Relaxed structures from a DFT study of CH3F adsorbed on Al-terminated Al3Ta(110)

They can include metastable forms and reference structures, such as a clean host or a free molecule. Learned potentials proposed many of the starting structures, and made any amorphous part.

A slab (Al66CFH3Ta18), relaxed in rev-vdW-DF2 with the first 48 atoms held:
89
Lattice="10.8783 0 0 -2.7196 12.8247 0 0 0 25" pbc="T T F"
Al 1.36 2.138 6
Al 4.079 2.138 6
Al 6.799 2.138 6
Al 9.518 2.138 6
Al -1.36 6.412 6
Al 1.36 6.412 6
Al 4.079 6.412 6
Al 6.799 6.412 6
Al -1.36 10.687 6
Al 1.36 10.687 6
Al 4.079 10.687 6
Al 6.799 10.687 6
Al 0 0 7.36
Ta 2.72 0 7.36
Al 5.439 0 7.36
Ta 8.159 0 7.36
Ta 0 4.275 7.36
Al 2.72 4.275 7.36
Ta 5.439 4.275 7.36
Al 8.159 4.275 7.36
Al 0 8.55 7.36
Ta 2.72 8.55 7.36
Al 5.439 8.55 7.36
Ta 8.159 8.55 7.36
Al 1.36 2.138 8.72
Al 4.079 2.138 8.72
Al 6.799 2.138 8.72
Al 9.518 2.138 8.72
Al -1.36 6.412 8.72
Al 1.36 6.412 8.72
Al 4.079 6.412 8.72
Al 6.799 6.412 8.72
Al -1.36 10.687 8.72
Al 1.36 10.687 8.72
Al 4.079 10.687 8.72
Al 6.799 10.687 8.72
Ta 0 0 10.079
Al 2.72 0 10.079
Ta 5.439 0 10.079
Al 8.159 0 10.079
Al 0 4.275 10.079
Ta 2.72 4.275 10.079
Al 5.439 4.275 10.079
Ta 8.159 4.275 10.079
Ta 0 8.55 10.079
Al 2.72 8.55 10.079
Ta 5.439 8.55 10.079
Al 8.159 8.55 10.079
Al 1.361 2.139 11.412
Al 4.079 2.137 11.413
Al 6.799 2.136 11.411
Al 9.518 2.137 11.413
Al -1.36 6.412 11.404
Al 1.36 6.412 11.417
Al 4.078 6.413 11.406
Al 6.799 6.413 11.411
Al -1.359 10.687 11.414
Al 1.359 10.685 11.411
Al 4.079 10.688 11.414
Al 6.799 10.688 11.411
Ta 2.719 0.002 12.789
Ta 8.159 0.001 12.788
Ta -0.001 4.282 12.789
Ta 5.438 4.274 12.788
Ta 2.721 8.542 12.79
Ta 8.159 8.55 12.791
Al 0 0.002 13.004
Al 5.44 0.002 13.002
Al 2.718 4.283 13.015
Al 8.155 4.269 12.996
Al 0.003 8.538 13.014
Al 5.441 8.554 12.998
Al 4.079 2.139 14.049
Al 6.8 2.137 14.05
Al 9.52 2.141 14.049
Al 4.087 6.419 14.034
Al 6.797 6.411 14.047
Al 9.507 6.4 14.028
Al 1.359 10.69 14.044
Al 4.077 10.685 14.05
Al 1.358 2.142 14.05
Al 1.358 6.406 14.092
Al -1.358 10.688 14.051
Al 6.797 10.689 14.05
F 1.308 6.541 16.359
H 1.987 8.458 16.619
H 0.195 8.226 16.719
C 1.177 7.822 16.996
H 1.257 7.639 18.072

A slab (Al66CFH3Ta18), relaxed in rev-vdW-DF2 with the first 48 atoms held:
89
Lattice="10.8783 0 0 -2.7196 12.8247 0 0 0 25" pbc="T T F"
Al 1.36 2.138 6
Al 4.079 2.138 6
Al 6.799 2.138 6
Al 9.518 2.138 6
Al -1.36 6.412 6
Al 1.36 6.412 6
Al 4.079 6.412 6
Al 6.799 6.412 6
Al -1.36 10.687 6
Al 1.36 10.687 6
Al 4.079 10.687 6
Al 6.799 10.687 6
Al 0 0 7.36
Ta 2.72 0 7.36
Al 5.439 0 7.36
Ta 8.159 0 7.36
Ta 0 4.275 7.36
Al 2.72 4.275 7.36
Ta 5.439 4.275 7.36
Al 8.159 4.275 7.36
Al 0 8.55 7.36
Ta 2.72 8.55 7.36
Al 5.439 8.55 7.36
Ta 8.159 8.55 7.36
Al 1.36 2.138 8.72
Al 4.079 2.138 8.72
Al 6.799 2.138 8.72
Al 9.518 2.138 8.72
Al -1.36 6.412 8.72
Al 1.36 6.412 8.72
Al 4.079 6.412 8.72
Al 6.799 6.412 8.72
Al -1.36 10.687 8.72
Al 1.36 10.687 8.72
Al 4.079 10.687 8.72
Al 6.799 10.687 8.72
Ta 0 0 10.079
Al 2.72 0 10.079
Ta 5.439 0 10.079
Al 8.159 0 10.079
Al 0 4.275 10.079
Ta 2.72 4.275 10.079
Al 5.439 4.275 10.079
Ta 8.159 4.275 10.079
Ta 0 8.55 10.079
Al 2.72 8.55 10.079
Ta 5.439 8.55 10.079
Al 8.159 8.55 10.079
Al 1.359 2.137 11.415
Al 4.079 2.137 11.405
Al 6.799 2.138 11.409
Al 9.519 2.139 11.407
Al -1.36 6.413 11.412
Al 1.36 6.41 11.412
Al 4.079 6.412 11.413
Al 6.799 6.413 11.412
Al -1.361 10.689 11.414
Al 1.36 10.687 11.411
Al 4.079 10.686 11.412
Al 6.8 10.687 11.412
Ta 2.721 0.007 12.789
Ta 8.16 -0.001 12.788
Ta -0.001 4.267 12.79
Ta 5.439 4.275 12.791
Ta 2.72 8.552 12.788
Ta 8.159 8.551 12.789
Al 0.002 0.007 13.016
Al 2.717 4.263 13.014
Al 8.157 4.279 12.998
Al 0 8.553 13.003
Al 5.439 8.55 13.003
Al 2.723 12.819 12.995
Al 4.091 2.125 14.028
Al 6.801 2.136 14.047
Al 9.511 2.144 14.033
Al -1.357 6.41 14.049
Al 1.36 6.415 14.044
Al 6.8 6.414 14.05
Al 1.357 10.692 14.049
Al 4.079 10.687 14.049
Al 6.801 10.688 14.05
Al 1.362 2.131 14.093
Al 4.077 6.413 14.051
Al -1.359 10.691 14.051
F 1.408 2.262 16.355
H 0.748 4.184 16.624
H 2.539 3.935 16.709
C 1.556 3.54 16.993
H 1.483 3.356 18.07

A slab (Al66CFH3Ta18), relaxed in rev-vdW-DF2 with the first 48 atoms held:
89
Lattice="10.8783 0 0 -2.7196 12.8247 0 0 0 25" pbc="T T F"
Al 1.36 2.138 6
Al 4.079 2.138 6
Al 6.799 2.138 6
Al 9.518 2.138 6
Al -1.36 6.412 6
Al 1.36 6.412 6
Al 4.079 6.412 6
Al 6.799 6.412 6
Al -1.36 10.687 6
Al 1.36 10.687 6
Al 4.079 10.687 6
Al 6.799 10.687 6
Al 0 0 7.36
Ta 2.72 0 7.36
Al 5.439 0 7.36
Ta 8.159 0 7.36
Ta 0 4.275 7.36
Al 2.72 4.275 7.36
Ta 5.439 4.275 7.36
Al 8.159 4.275 7.36
Al 0 8.55 7.36
Ta 2.72 8.55 7.36
Al 5.439 8.55 7.36
Ta 8.159 8.55 7.36
Al 1.36 2.138 8.72
Al 4.079 2.138 8.72
Al 6.799 2.138 8.72
Al 9.518 2.138 8.72
Al -1.36 6.412 8.72
Al 1.36 6.412 8.72
Al 4.079 6.412 8.72
Al 6.799 6.412 8.72
Al -1.36 10.687 8.72
Al 1.36 10.687 8.72
Al 4.079 10.687 8.72
Al 6.799 10.687 8.72
Ta 0 0 10.079
Al 2.72 0 10.079
Ta 5.439 0 10.079
Al 8.159 0 10.079
Al 0 4.275 10.079
Ta 2.72 4.275 10.079
Al 5.439 4.275 10.079
Ta 8.159 4.275 10.079
Ta 0 8.55 10.079
Al 2.72 8.55 10.079
Ta 5.439 8.55 10.079
Al 8.159 8.55 10.079
Al 1.359 2.137 11.415
Al 4.079 2.137 11.405
Al 6.799 2.138 11.409
Al 9.52 2.139 11.408
Al -1.36 6.413 11.412
Al 1.36 6.41 11.412
Al 4.079 6.412 11.413
Al 6.799 6.413 11.412
Al -1.361 10.689 11.414
Al 1.36 10.687 11.411
Al 4.08 10.686 11.412
Al 6.8 10.687 11.412
Ta 2.721 0.007 12.789
Ta 8.16 -0.001 12.788
Ta -0.001 4.268 12.79
Ta 5.439 4.275 12.79
Ta 2.72 8.552 12.788
Ta 8.159 8.551 12.789
Al 0.002 0.008 13.016
Al 2.717 4.263 13.013
Al 8.157 4.279 12.998
Al 0 8.553 13.003
Al 5.439 8.55 13.003
Al 2.723 12.819 12.995
Al 4.092 2.125 14.027
Al 6.802 2.136 14.047
Al 9.512 2.144 14.034
Al -1.356 6.41 14.049
Al 1.361 6.416 14.044
Al 6.801 6.414 14.05
Al 1.357 10.692 14.049
Al 4.079 10.687 14.049
Al 6.801 10.688 14.05
Al 1.362 2.132 14.093
Al 4.077 6.413 14.051
Al -1.358 10.691 14.051
F 1.418 2.276 16.356
H 0.8 4.211 16.628
H 2.587 3.929 16.68
C 1.602 3.554 16.985
H 1.546 3.376 18.063

A slab (Al66CFH3Ta18), relaxed in rev-vdW-DF2 with the first 48 atoms held:
89
Lattice="10.8783 0 0 -2.7196 12.8247 0 0 0 25" pbc="T T F"
Al 1.36 2.138 6
Al 4.079 2.138 6
Al 6.799 2.138 6
Al 9.518 2.138 6
Al -1.36 6.412 6
Al 1.36 6.412 6
Al 4.079 6.412 6
Al 6.799 6.412 6
Al -1.36 10.687 6
Al 1.36 10.687 6
Al 4.079 10.687 6
Al 6.799 10.687 6
Al 0 0 7.36
Ta 2.72 0 7.36
Al 5.439 0 7.36
Ta 8.159 0 7.36
Ta 0 4.275 7.36
Al 2.72 4.275 7.36
Ta 5.439 4.275 7.36
Al 8.159 4.275 7.36
Al 0 8.55 7.36
Ta 2.72 8.55 7.36
Al 5.439 8.55 7.36
Ta 8.159 8.55 7.36
Al 1.36 2.138 8.72
Al 4.079 2.138 8.72
Al 6.799 2.138 8.72
Al 9.518 2.138 8.72
Al -1.36 6.412 8.72
Al 1.36 6.412 8.72
Al 4.079 6.412 8.72
Al 6.799 6.412 8.72
Al -1.36 10.687 8.72
Al 1.36 10.687 8.72
Al 4.079 10.687 8.72
Al 6.799 10.687 8.72
Ta 0 0 10.079
Al 2.72 0 10.079
Ta 5.439 0 10.079
Al 8.159 0 10.079
Al 0 4.275 10.079
Ta 2.72 4.275 10.079
Al 5.439 4.275 10.079
Ta 8.159 4.275 10.079
Ta 0 8.55 10.079
Al 2.72 8.55 10.079
Ta 5.439 8.55 10.079
Al 8.159 8.55 10.079
Al 1.36 2.136 11.411
Al 4.079 2.137 11.414
Al 6.799 2.139 11.411
Al 9.518 2.137 11.414
Al -1.36 6.413 11.404
Al 1.36 6.412 11.411
Al 4.08 6.411 11.406
Al 6.798 6.412 11.417
Al -1.36 10.688 11.413
Al 1.36 10.689 11.411
Al 4.08 10.687 11.413
Al 6.798 10.685 11.412
Ta 2.719 0 12.788
Ta 0 4.275 12.791
Ta 5.438 4.282 12.79
Ta 8.16 8.543 12.789
Ta 2.72 8.551 12.788
Ta 5.439 12.822 12.789
Al 2.718 4.271 12.998
Al 8.156 4.287 13.014
Al 5.441 8.542 13.015
Al 0.003 8.556 12.996
Al -2.72 12.823 13.004
Al 2.719 12.823 13.002
Al 4.082 2.14 14.05
Al 6.799 2.135 14.044
Al -1.348 6.425 14.028
Al 1.362 6.414 14.047
Al 4.072 6.406 14.034
Al -1.361 10.683 14.049
Al 1.359 10.688 14.05
Al 4.08 10.686 14.049
Al 1.361 2.135 14.05
Al 9.517 2.137 14.051
Al 6.801 6.419 14.093
Al 6.801 10.683 14.05
F 6.848 6.283 16.36
H 6.198 4.357 16.622
H 7.987 4.614 16.71
C 7.002 5.004 16.994
H 6.927 5.185 18.071

A slab (Al66CFH3Ta18), relaxed in rev-vdW-DF2 with the first 48 atoms held:
89
Lattice="10.8783 0 0 -2.7196 12.8247 0 0 0 25" pbc="T T F"
Al 1.36 2.138 6
Al 4.079 2.138 6
Al 6.799 2.138 6
Al 9.518 2.138 6
Al -1.36 6.412 6
Al 1.36 6.412 6
Al 4.079 6.412 6
Al 6.799 6.412 6
Al -1.36 10.687 6
Al 1.36 10.687 6
Al 4.079 10.687 6
Al 6.799 10.687 6
Al 0 0 7.36
Ta 2.72 0 7.36
Al 5.439 0 7.36
Ta 8.159 0 7.36
Ta 0 4.275 7.36
Al 2.72 4.275 7.36
Ta 5.439 4.275 7.36
Al 8.159 4.275 7.36
Al 0 8.55 7.36
Ta 2.72 8.55 7.36
Al 5.439 8.55 7.36
Ta 8.159 8.55 7.36
Al 1.36 2.138 8.72
Al 4.079 2.138 8.72
Al 6.799 2.138 8.72
Al 9.518 2.138 8.72
Al -1.36 6.412 8.72
Al 1.36 6.412 8.72
Al 4.079 6.412 8.72
Al 6.799 6.412 8.72
Al -1.36 10.687 8.72
Al 1.36 10.687 8.72
Al 4.079 10.687 8.72
Al 6.799 10.687 8.72
Ta 0 0 10.079
Al 2.72 0 10.079
Ta 5.439 0 10.079
Al 8.159 0 10.079
Al 0 4.275 10.079
Ta 2.72 4.275 10.079
Al 5.439 4.275 10.079
Ta 8.159 4.275 10.079
Ta 0 8.55 10.079
Al 2.72 8.55 10.079
Ta 5.439 8.55 10.079
Al 8.159 8.55 10.079
Al 1.359 2.135 11.411
Al 4.08 2.138 11.414
Al 6.799 2.139 11.411
Al 9.519 2.138 11.414
Al -1.359 6.414 11.412
Al 1.359 6.412 11.413
Al 4.079 6.411 11.411
Al 6.798 6.412 11.413
Al -1.359 10.687 11.417
Al 1.359 10.688 11.407
Al 4.079 10.688 11.411
Al 6.799 10.687 11.404
Ta 8.159 0 12.791
Ta 0 4.277 12.789
Ta 5.439 4.275 12.788
Ta 2.719 8.549 12.788
Ta 8.157 8.556 12.789
Ta 0.001 12.817 12.79
Al 5.441 0.004 12.998
Al 2.72 4.276 13.002
Al 8.159 4.277 13.004
Al 5.436 8.544 12.996
Al -0.002 8.558 13.015
Al -2.717 12.813 13.013
Al 1.359 2.141 14.044
Al 4.077 2.135 14.05
Al 1.359 6.414 14.049
Al 4.08 6.412 14.05
Al 6.8 6.416 14.05
Al 1.367 10.694 14.034
Al 4.077 10.686 14.047
Al 6.787 10.674 14.028
Al 6.797 2.139 14.05
Al 9.52 2.138 14.051
Al -1.362 6.417 14.05
Al -1.362 10.681 14.092
F -1.413 10.817 16.36
H -0.766 12.745 16.611
H -2.554 12.482 16.717
C -1.564 12.097 16.993
H -1.478 11.919 18.07
